Relaxed structures: F-43m ZnTe(110) on F-43m NbRuSb(110)

3 cells of ZnTe(110) on 3 of NbRuSb(110), with [1-1-2] along [1-1-2]; the film is strained by +1.1% and +1.1% in the plane and −0.6% along its normal. The learned potential PET-MAD placed the film on the substrate, for up to three pairs of terminations. DFT then relaxed up to 6 Å on each side of the interface, with the rest of the substrate held and the rest of the film rigid, and the same atoms of each slab alone.

The interface (33 Nb, 33 Ru, 33 Sb, 27 Te and 27 Zn atoms), relaxed in r2SCAN+rVV10:
153
Lattice="4.3486 6.1499 0 -8.6973 6.1499 0 0 0 56" pbc="T T F"
Sb -4.35 3.187 7.294
Sb -0.001 3.187 7.294
Sb -4.35 9.337 7.294
Nb 0 0.055 7.582
Ru -2.171 1.536 7.604
Nb -4.349 6.205 7.582
Nb 0 6.205 7.582
Ru -6.52 7.686 7.604
Ru -2.171 7.686 7.604
Nb -2.174 3.064 9.551
Ru -4.349 4.665 9.61
Ru 0 4.665 9.61
Nb -6.523 9.214 9.551
Nb -2.174 9.214 9.551
Ru -4.349 10.815 9.61
Sb -6.522 6.14 9.676
Sb -2.174 6.14 9.676
Sb 2.175 6.14 9.676
Nb 0 0.014 11.813
Ru -2.175 1.543 11.812
Sb -4.349 3.084 11.768
Sb 0 3.084 11.768
Nb -4.348 6.164 11.813
Nb 0 6.164 11.813
Ru -6.524 7.693 11.812
Ru -2.175 7.693 11.812
Sb -4.349 9.234 11.768
Nb -2.174 3.075 13.96
Nb 2.174 3.075 13.96
Ru -4.349 4.612 13.96
Ru 0 4.612 13.96
Sb -6.523 6.15 13.96
Sb -2.174 6.15 13.96
Sb 2.174 6.15 13.96
Nb -2.174 9.225 13.96
Ru -4.349 10.762 13.96
Nb 0 0 16.134
Ru -2.174 1.538 16.134
Sb -4.349 3.075 16.134
Sb 0 3.075 16.134
Nb -4.349 6.15 16.134
Nb 0 6.15 16.134
Ru -6.523 7.687 16.134
Ru -2.174 7.687 16.134
Sb -4.349 9.225 16.134
Nb -2.174 3.075 18.308
Nb 2.174 3.075 18.308
Ru -4.349 4.612 18.308
Ru 0 4.612 18.308
Sb -6.523 6.15 18.308
Sb -2.174 6.15 18.308
Sb 2.174 6.15 18.308
Nb -2.174 9.225 18.308
Ru -4.349 10.762 18.308
Nb 0 0 20.482
Ru -2.174 1.538 20.482
Sb -4.349 3.075 20.482
Sb 0 3.075 20.482
Nb -4.349 6.15 20.482
Nb 0 6.15 20.482
Ru -6.523 7.687 20.482
Ru -2.174 7.687 20.482
Sb -4.349 9.225 20.482
Nb -2.174 3.075 22.657
Nb 2.174 3.075 22.657
Ru -4.349 4.612 22.657
Ru 0 4.612 22.657
Sb -6.523 6.15 22.657
Sb -2.174 6.15 22.657
Sb 2.174 6.15 22.657
Nb -2.174 9.225 22.657
Ru -4.349 10.762 22.657
Ru -2.181 1.543 24.813
Sb -4.358 3.087 24.84
Sb 0.011 3.083 24.841
Nb -8.696 6.148 24.815
Nb -0.003 6.143 24.83
Nb -4.341 6.16 24.814
Ru -6.525 7.684 24.821
Ru -2.167 7.683 24.828
Sb -4.346 9.219 24.823
Sb 2.153 6.087 26.941
Nb -2.167 3.084 26.973
Ru -4.344 4.689 26.995
Sb -6.541 6.132 26.977
Sb -2.145 6.153 27.004
Nb -6.482 9.186 27.047
Nb -2.187 9.226 27.035
Ru -4.349 10.749 26.997
Ru -0.012 4.588 27.073
Ru 2.165 7.563 29.033
Sb -0.049 2.882 29.091
Sb -4.248 3.122 29.079
Nb -4.316 6.187 29.145
Ru -2.17 7.647 29.136
Ru -6.479 7.661 29.101
Nb -4.397 12.206 29.139
Nb -0.016 6.17 29.227
Sb -4.309 9.318 29.305
Te -6.898 6.089 31.335
Zn -6.254 8.96 31.29
Zn -4.907 4.282 31.426
Zn 1.616 7.021 31.377
Te 0.323 4.475 31.6
Te -1.265 7.905 31.716
Te -4.86 9.338 33.532
Zn -1.261 3.777 33.642
Te -3.517 5.09 33.572
Zn -4.017 11.865 33.633
Te 2.589 7.33 33.729
Zn -2.863 7.633 33.709
Te 0.26 4.223 35.749
Zn 0.953 6.765 35.744
Te -1.251 8.23 35.739
Zn -6.281 8.828 35.708
Zn -4.861 4.617 35.77
Te -6.947 6.244 35.765
Zn -1.218 3.661 37.876
Te -3.378 5.203 37.875
Te 2.42 7.253 37.875
Zn -2.667 7.761 37.876
Te -4.827 9.303 37.875
Zn -4.117 11.861 37.876
Te 0.246 4.178 40.013
Zn -4.842 4.686 40.013
Te -7.002 6.228 40.013
Zn 0.956 6.736 40.013
Te -1.204 8.278 40.013
Zn -6.291 8.786 40.013
Zn -1.218 3.661 42.151
Te -3.378 5.203 42.15
Te 2.42 7.253 42.15
Zn -2.667 7.761 42.151
Te -4.827 9.303 42.15
Zn -4.117 11.861 42.151
Te 0.233 4.176 44.299
Zn -4.852 4.685 44.262
Te -7.015 6.226 44.299
Zn 0.946 6.735 44.262
Te -1.217 8.276 44.299
Zn -6.301 8.784 44.262
Te -3.373 5.211 46.397
Te 2.426 7.261 46.397
Te -4.822 9.311 46.397
Zn -1.207 3.671 46.489
Zn -2.657 7.771 46.489
Zn -4.106 11.871 46.489
Zn -5.281 4.533 48.007
Zn 0.517 6.583 48.007
Zn -6.731 8.633 48.007
Te 0.102 4.13 48.723
Te -7.146 6.18 48.723
Te -1.348 8.23 48.723

The strained slab of F-43m ZnTe(110) alone (27 Te and 27 Zn atoms), relaxed in r2SCAN+rVV10:
54
Lattice="4.3486 6.1499 0 -8.6973 6.1499 0 0 0 30.72" pbc="T T F"
Te 0.116 4.126 6.65
Te -7.13 6.177 6.651
Te -1.33 8.227 6.651
Zn -5.267 4.531 7.367
Zn 0.53 6.577 7.366
Zn -6.718 8.631 7.366
Zn -1.193 3.668 8.886
Zn -2.642 7.768 8.885
Zn -4.093 11.868 8.884
Te -3.358 5.208 8.978
Te 2.439 7.258 8.977
Te -4.807 9.307 8.977
Te 0.247 4.174 11.074
Zn -4.838 4.682 11.111
Te -7.002 6.223 11.072
Zn 0.96 6.732 11.112
Te -1.203 8.273 11.073
Zn -6.288 8.782 11.111
Zn -1.2 3.66 13.222
Te -3.361 5.201 13.222
Te 2.438 7.252 13.222
Zn -2.65 7.76 13.222
Te -4.81 9.302 13.222
Zn -4.1 11.86 13.222
Te 0.263 4.177 15.36
Zn -4.824 4.685 15.36
Te -6.984 6.226 15.36
Zn 0.974 6.735 15.36
Te -1.186 8.277 15.36
Zn -6.274 8.785 15.36
Zn -1.2 3.66 17.498
Te -3.361 5.201 17.497
Te 2.438 7.252 17.497
Zn -2.65 7.76 17.498
Te -4.81 9.302 17.497
Zn -4.1 11.86 17.498
Te 0.25 4.174 19.646
Zn -4.835 4.683 19.608
Te -6.998 6.224 19.646
Zn 0.964 6.733 19.608
Te -1.2 8.274 19.646
Zn -6.284 8.783 19.608
Te -3.355 5.209 21.744
Te 2.443 7.259 21.744
Te -4.805 9.309 21.744
Zn -1.19 3.669 21.836
Zn -2.64 7.769 21.836
Zn -4.089 11.869 21.836
Zn -5.264 4.531 23.354
Zn 0.534 6.581 23.354
Zn -6.714 8.631 23.354
Te 0.119 4.128 24.07
Te -7.128 6.178 24.07
Te -1.33 8.228 24.07
